Relaxed point defects in Zn2Sn2Sb3As (C2)

Each is one defect in a periodic cell, named by the atoms that it adds and removes. Nearby atoms may have rearranged, and its site needn't be the most stable one. Unless it was free, the lattice is the bulk crystal's, which may come from another functional.

Ag in place of one Zn atom (AgAs16Sb48Sn32Zn31, charge -1), relaxed in r2SCAN+rVV10:
128
Lattice="16.5567 0 -5.5172 5.4926 12.3482 -11.0453 -5.4926 12.3482 11.0453" pbc="T T T"
Zn 20.01 12.333 -15.798
As 20.642 10.983 -13.879
Sn 18.679 9.404 -13.185
Sb 16.469 10.868 -12.258
Sb 12.41 10.734 -11.032
Sb 19.28 13.837 -11
Zn 17.269 6.177 -10.25
Zn 10.348 9.273 -10.24
Zn 17.256 12.349 -10.237
Zn 10.366 15.442 -10.242
Zn 17.255 18.521 -10.243
Sb 15.251 7.801 -9.817
Sb 8.332 10.89 -9.803
Sb 15.252 13.969 -9.823
Sn 13.032 6.327 -8.917
Sn 6.098 9.411 -8.948
Sn 13.035 12.51 -8.924
As 17.921 4.841 -8.294
As 11.014 7.933 -8.288
As 11.029 14.103 -8.294
As 17.913 17.212 -8.271
Sn 15.931 3.237 -7.612
Sn 9.008 6.338 -7.625
Sn 15.93 9.423 -7.622
Sn 9.012 12.536 -7.624
Sn 15.925 15.595 -7.632
Sb 13.709 4.702 -6.728
Sb 6.794 7.811 -6.741
Sb 13.7 10.874 -6.739
Sb 6.819 13.984 -6.713
Sb 13.706 17.048 -6.738
Zn 11.687 9.249 -6.319
Ag 4.757 12.334 -6.342
Zn 11.695 15.428 -6.337
Sb 9.666 4.565 -5.513
Sb 2.758 7.661 -5.517
Sb 9.656 10.74 -5.522
Sb 9.671 16.915 -5.515
Zn 7.615 3.088 -4.73
Zn 14.521 6.163 -4.703
Zn 7.613 9.261 -4.709
Zn 14.51 12.346 -4.726
Zn 7.637 15.448 -4.731
Zn 14.518 18.522 -4.729
Zn 7.615 21.609 -4.723
Sb 12.517 1.624 -4.289
Sb 5.604 4.721 -4.302
Sb 12.502 7.789 -4.291
Sb 5.619 10.872 -4.284
Sb 12.499 13.976 -4.297
Sb 5.595 17.045 -4.291
Sb 12.489 20.129 -4.311
Sn 10.297 0.152 -3.395
Sn 3.389 3.244 -3.402
Sn 10.28 6.324 -3.385
Sn 3.408 9.416 -3.391
Sn 10.278 12.501 -3.403
Sn 3.348 15.599 -3.402
Sn 10.281 18.674 -3.402
As 8.274 1.755 -2.771
As 8.274 7.932 -2.768
As 1.375 11.015 -2.767
As 15.173 11.014 -2.767
As 8.264 14.104 -2.766
As 15.174 17.199 -2.764
As 8.269 20.28 -2.763
Sn 6.273 0.157 -2.104
Sn 13.18 3.234 -2.078
Sn 6.275 6.337 -2.101
Sn 13.173 9.414 -2.101
Sn 6.272 12.487 -2.106
Sn 13.177 15.595 -2.105
Sn 6.267 18.678 -2.109
Sb 4.056 1.62 -1.209
Sb 10.965 4.703 -1.215
Sb 4.04 7.774 -1.209
Sb 10.955 10.879 -1.212
Sb 4.06 13.971 -1.222
Sb 10.955 17.051 -1.211
Sb 4.055 20.145 -1.208
Zn 8.957 3.077 -0.812
Zn 2.036 6.16 -0.817
Zn 8.94 9.256 -0.808
Zn 2.049 12.35 -0.813
Zn 8.95 15.416 -0.808
Zn 2.049 18.519 -0.805
Zn 8.953 21.609 -0.809
Sb 0.021 1.474 0.026
Sb 6.926 4.557 0.004
Sb 0.008 7.643 0.008
Sb 6.911 10.736 0.013
Sb 0.005 13.821 0.004
Sb 6.92 16.907 0.01
Sb 0.02 19.977 -0.008
Zn 4.861 9.256 0.786
Zn 11.77 12.348 0.802
Zn 4.868 15.429 0.797
Sb 2.856 4.721 1.208
Sb 9.754 7.802 1.221
Sb 2.851 10.887 1.221
Sb 9.757 13.972 1.235
Sb 2.856 17.059 1.225
Sn 0.664 3.239 2.148
Sn 7.54 6.326 2.12
Sn 0.636 9.41 2.124
Sn 7.536 12.496 2.117
Sn 0.63 15.592 2.115
As 5.519 7.929 2.744
As -1.373 4.829 2.763
As 12.426 11.02 2.764
As 5.527 14.106 2.761
Sn 3.525 6.327 3.407
Sn 10.427 9.412 3.421
Sn 3.527 12.505 3.416
Sb 1.308 7.786 4.313
Sb 8.201 10.875 4.294
Sb 1.305 13.966 4.304
Zn -0.701 6.154 4.722
Zn 6.197 9.243 4.703
Zn -0.705 12.339 4.708
Zn 6.204 15.424 4.725
Zn -0.702 18.528 4.712
Sb -2.736 7.641 5.531
Sb 4.175 10.733 5.532
Sb -2.735 13.824 5.529
Sb 0.104 10.885 6.746
Sn -2.118 9.414 7.644
Zn -3.446 12.339 10.245

Cr in place of one Sn atom (As6CrSb18Sn11Zn12, charge +2, atomic moments summing to 2.1 μB), loosely relaxed in r2SCAN+rVV10:
48
Lattice="4.1589 -9.2611 5.5254 4.1589 9.2611 5.5254 -5.4926 0 11.0453" pbc="T T T"
Sb 1.236 1.795 4.12
Sb 1.315 -4.556 4.318
Zn -0.667 0.052 4.701
Sb 4.15 -1.613 5.519
Sb 4.137 4.557 5.533
Zn 2.09 3.017 6.29
Zn 2.14 -3.143 6.366
Sb 0.152 -1.434 6.704
Cr 4.665 -5.906 7.631
Sn 4.811 0.13 7.636
Sn 4.805 6.314 7.643
As 2.807 -4.457 8.319
As 2.803 1.763 8.267
As 2.815 7.947 8.304
Sn 0.795 0.149 8.921
Sn 0.814 6.334 8.94
Sn 0.749 -5.99 8.954
Sb -1.499 -4.508 9.831
Sb -1.448 1.618 9.825
Sb 5.506 -1.423 9.865
Zn 3.472 -3.073 10.212
Zn -3.476 -0.042 10.217
Zn 3.477 3.047 10.241
Sb 1.398 -7.784 11.049
Sb 1.416 -1.619 11.041
Sb 1.431 4.568 11.056
Zn -0.631 -3.099 11.85
Zn -0.634 3.1 11.829
Zn 6.372 0.028 11.876
Sb 4.288 -4.519 12.259
Sb -2.633 -1.437 12.265
Sb 4.283 1.617 12.289
Sn 2.045 -6.008 13.148
Sn 2.061 6.358 13.138
Sn 2.043 0.113 13.181
As 0.03 -4.407 13.813
As 0.019 1.753 13.785
As 0.008 7.918 13.801
Sn -1.993 6.265 14.422
Sn -1.934 -6.063 14.5
Sn -2.018 0.187 14.476
Sb 2.707 -1.5 15.396
Zn 0.679 3.058 15.738
Zn 0.708 -3.153 15.789
Sb -1.215 -7.664 16.722
Zn 3.514 -0.025 17.39
Sb 1.38 -4.678 17.836
Sb 1.524 1.65 17.781

Cr in place of one Sn atom (As6CrSb18Sn11Zn12, atomic moments summing to 2.1 μB), loosely relaxed in r2SCAN+rVV10:
48
Lattice="4.1589 -9.2611 5.5254 4.1589 9.2611 5.5254 -5.4926 0 11.0453" pbc="T T T"
Sb 1.249 1.772 4.096
Sb 1.324 -4.568 4.324
Zn -0.666 0.059 4.694
Sb 4.133 4.547 5.52
Sb 4.275 -7.671 5.708
Zn 2.072 3.042 6.272
Zn 2.134 -3.108 6.37
Sb 0.131 -1.431 6.713
Cr 4.683 -5.895 7.636
Sn 4.798 0.154 7.638
Sn 4.819 6.299 7.636
As 2.826 -4.461 8.3
As 2.782 1.762 8.261
As 2.824 7.92 8.295
Sn 0.778 -5.999 8.928
Sn 0.787 0.158 8.935
Sn 0.798 6.327 8.93
Sb -1.459 -4.537 9.815
Sb 5.497 -1.441 9.849
Sb -1.458 1.611 9.826
Zn 3.459 -3.075 10.224
Zn 3.452 3.07 10.247
Zn -3.487 -0.024 10.251
Sb 1.408 -7.785 11.032
Sb 1.405 -1.613 11.048
Sb 1.414 4.568 11.057
Zn -0.624 -3.109 11.849
Zn -0.649 3.106 11.835
Zn 6.367 0.022 11.87
Sb 4.255 -4.543 12.261
Sb -2.629 -1.457 12.27
Sb 4.285 1.603 12.272
Sn 2.056 6.358 13.149
Sn 2.038 -6.019 13.157
Sn 2.047 0.138 13.177
As 0.028 -4.425 13.815
As 0.03 1.759 13.794
As 0.023 7.925 13.808
Sn -1.985 6.283 14.413
Sn -1.936 -6.065 14.523
Sn -2.005 0.191 14.467
Sb 2.728 -1.492 15.374
Zn 0.721 -3.145 15.795
Zn 0.693 3.081 15.762
Sb -1.336 -1.611 16.564
Zn 3.52 -0.004 17.381
Sb 1.376 -4.675 17.836
Sb 1.524 1.634 17.805

Cr in place of one Sn atom (As6CrSb18Sn11Zn12, charge -2, atomic moments summing to 3.2 μB), loosely relaxed in r2SCAN+rVV10:
48
Lattice="4.1589 -9.2611 5.5254 4.1589 9.2611 5.5254 -5.4926 0 11.0453" pbc="T T T"
Sb 1.35 1.771 4.146
Sb 1.338 -4.566 4.324
Zn -0.657 0.146 4.664
Sb 4.123 4.585 5.529
Zn 2.107 3.014 6.309
Zn 2.066 -3.049 6.375
Sb 0.077 -1.375 6.682
Sn 4.804 0.131 7.636
Cr 4.632 -5.983 7.662
Sn 4.811 6.318 7.655
As 2.842 -4.376 8.256
As 2.803 1.741 8.298
As 2.815 7.944 8.294
Sn 0.817 -5.917 8.89
Sn 0.778 0.159 8.94
Sn 0.804 6.324 8.921
Sb -1.459 -4.533 9.799
Sb 5.484 -1.478 9.836
Sb -1.453 1.604 9.838
Zn 3.411 -3.062 10.216
Zn -3.506 -0.032 10.243
Zn 3.477 3.059 10.273
Sb 1.395 -7.731 10.999
Sb 1.407 4.541 11.047
Sb 1.399 -1.594 11.079
Zn 6.391 0.005 11.808
Zn -0.634 -3.111 11.857
Zn -0.683 3.115 11.869
Sb 4.267 -4.554 12.24
Sb -2.629 -1.466 12.282
Sb 4.316 1.593 12.293
Sn 2.05 6.359 13.126
Sn 2.046 -6.017 13.165
Sn 2.06 0.163 13.199
As 0.021 -4.445 13.821
As 0.035 1.753 13.806
As 0.033 7.924 13.795
Sn -1.986 6.284 14.377
Sn -1.949 -6.105 14.509
Sn -1.98 0.156 14.504
Sb 2.72 -1.516 15.377
Zn 0.736 -3.205 15.845
Zn 0.668 3.115 15.756
Sb -1.317 -1.656 16.576
Sb -1.209 -7.706 16.693
Zn 3.537 0.01 17.366
Sb 1.504 1.634 17.768
Sb 1.346 -4.732 17.884

Cr in place of one Sn atom (As6CrSb18Sn11Zn12, charge -4, atomic moments summing to 3.3 μB), loosely relaxed in r2SCAN+rVV10:
48
Lattice="4.1589 -9.2611 5.5254 4.1589 9.2611 5.5254 -5.4926 0 11.0453" pbc="T T T"
Sb 1.267 1.747 4.198
Sb 1.361 -4.552 4.297
Zn -0.657 0.073 4.684
Sb 4.023 4.559 5.5
Sb 4.262 -7.746 5.666
Zn 2.117 -3.059 6.367
Zn 2.061 2.973 6.355
Sb 0.122 -1.39 6.721
Sn 4.8 6.294 7.597
Cr 4.615 -6.028 7.666
Sn 4.829 0.088 7.674
As 2.815 -4.433 8.24
As 2.832 1.717 8.32
As 2.817 7.918 8.285
Sn 0.759 -5.883 8.901
Sn 0.8 0.157 8.974
Sn 0.811 6.328 8.962
Sb 5.49 -1.559 9.847
Sb -1.387 1.67 9.863
Zn 3.406 -3.114 10.188
Zn -3.433 0.049 10.243
Zn 3.515 3.068 10.276
Sb 1.415 -7.722 10.965
Sb 1.394 -1.646 11.083
Sb 1.457 4.544 11.085
Zn 6.38 -0.035 11.786
Zn -0.693 -3.096 11.861
Zn -0.667 3.216 11.884
Sb 4.265 -4.542 12.272
Sb -2.641 -1.418 12.308
Sb 4.324 1.591 12.293
Sn 2.04 -6.017 13.156
Sn 2.041 0.182 13.168
Sn 2.079 6.402 13.16
As 0.004 -4.437 13.793
As 0.012 1.786 13.798
As 0.122 8.041 13.779
Sn -1.933 6.274 14.251
Sn -1.928 -6.123 14.523
Sn -2.014 0.203 14.549
Sb 2.728 -1.467 15.358
Sb 2.617 4.726 15.365
Zn 0.786 -3.2 15.795
Zn 0.586 3.11 15.794
Sb -1.28 -1.654 16.566
Zn 3.577 0.063 17.343
Sb 1.265 -4.789 17.781
Sb 1.494 1.627 17.772

Cr in place of one Sn atom (As6CrSb18Sn11Zn12, charge -3, atomic moments summing to 3.8 μB), loosely relaxed in r2SCAN+rVV10:
48
Lattice="4.1589 -9.2611 5.5254 4.1589 9.2611 5.5254 -5.4926 0 11.0453" pbc="T T T"
Sb 1.275 1.738 4.173
Sb 1.364 -4.555 4.306
Zn -0.656 0.079 4.691
Sb 4.078 4.585 5.504
Zn 2.08 2.992 6.304
Zn 2.092 -3.069 6.39
Sb 0.076 -1.419 6.715
Sn 4.804 0.112 7.642
Sn 4.813 6.314 7.629
Cr 4.656 -5.972 7.67
As 2.82 -4.422 8.266
As 2.817 1.745 8.301
As 2.816 7.935 8.28
Sn 0.788 -5.908 8.918
Sn 0.783 0.167 8.934
Sn 0.806 6.334 8.92
Sb 5.477 -1.506 9.837
Sb -1.432 1.625 9.839
Zn 3.385 -3.081 10.202
Zn -3.486 0.001 10.256
Zn 3.512 3.075 10.267
Sb 1.405 -7.748 10.998
Sb 1.452 4.554 11.033
Sb 1.391 -1.587 11.08
Zn 6.395 0.002 11.79
Zn -0.649 3.166 11.848
Zn -0.647 -3.11 11.855
Sb 4.263 -4.551 12.244
Sb -2.62 -1.446 12.297
Sb 4.327 1.611 12.296
Sn 2.045 -6.019 13.155
Sn 2.062 0.194 13.181
Sn 2.047 6.344 13.158
As 0.029 -4.436 13.817
As 0.017 1.761 13.786
As 0.052 7.95 13.808
Sn -1.977 6.295 14.331
Sn -1.924 -6.11 14.516
Sn -2.011 0.187 14.531
Sb 2.727 -1.484 15.356
Sb 2.648 4.7 15.362
Zn 0.775 -3.194 15.832
Zn 0.614 3.093 15.766
Sb -1.306 -1.664 16.568
Sb -1.219 -7.713 16.712
Zn 3.542 0.019 17.368
Sb 1.494 1.63 17.774
Sb 1.367 -4.718 17.85

Cr in place of one Sn atom (As6CrSb18Sn11Zn12, charge -1, atomic moments summing to 2.7 μB), loosely relaxed in r2SCAN+rVV10:
48
Lattice="4.1589 -9.2611 5.5254 4.1589 9.2611 5.5254 -5.4926 0 11.0453" pbc="T T T"
Sb 1.268 1.828 4.133
Sb 1.335 -4.568 4.327
Zn -0.64 0.092 4.694
Sb 4.149 -1.603 5.511
Sb 4.134 4.572 5.527
Zn 2.099 3.029 6.299
Zn 2.154 -3.13 6.4
Sb 0.147 -1.434 6.711
Cr 4.642 -5.967 7.572
Sn 4.795 0.144 7.643
Sn 4.806 6.314 7.654
As 2.88 -4.442 8.349
As 2.791 1.761 8.29
As 2.82 7.945 8.301
Sn 0.815 -5.974 8.919
Sn 0.784 0.16 8.945
Sn 0.799 6.34 8.941
Sb -1.446 -4.542 9.805
Sb 5.489 -1.475 9.836
Sb -1.466 1.604 9.83
Zn -3.503 -0.04 10.236
Zn 3.439 -3.062 10.263
Zn 3.467 3.068 10.273
Sb 1.413 -7.771 11.034
Sb 1.402 -1.596 11.075
Sb 1.407 4.555 11.054
Zn -0.631 -3.102 11.849
Zn 6.378 -0.004 11.822
Zn -0.677 3.111 11.843
Sb 4.273 -4.546 12.278
Sb -2.641 -1.464 12.274
Sb 4.308 1.591 12.284
Sn 2.066 6.356 13.136
Sn 2.041 -6.011 13.168
Sn 2.048 0.162 13.192
As 0.02 -4.426 13.815
As 0.019 1.76 13.792
As 0.038 7.915 13.793
Sn -1.98 6.281 14.388
Sn -1.95 -6.079 14.477
Sn -2.034 0.206 14.465
Sb 2.718 -1.494 15.377
Zn 0.677 3.102 15.746
Zn 0.712 -3.155 15.813
Sb -1.236 -7.713 16.65
Zn 3.529 0.004 17.379
Sb 1.503 1.629 17.765
Sb 1.344 -4.695 17.858
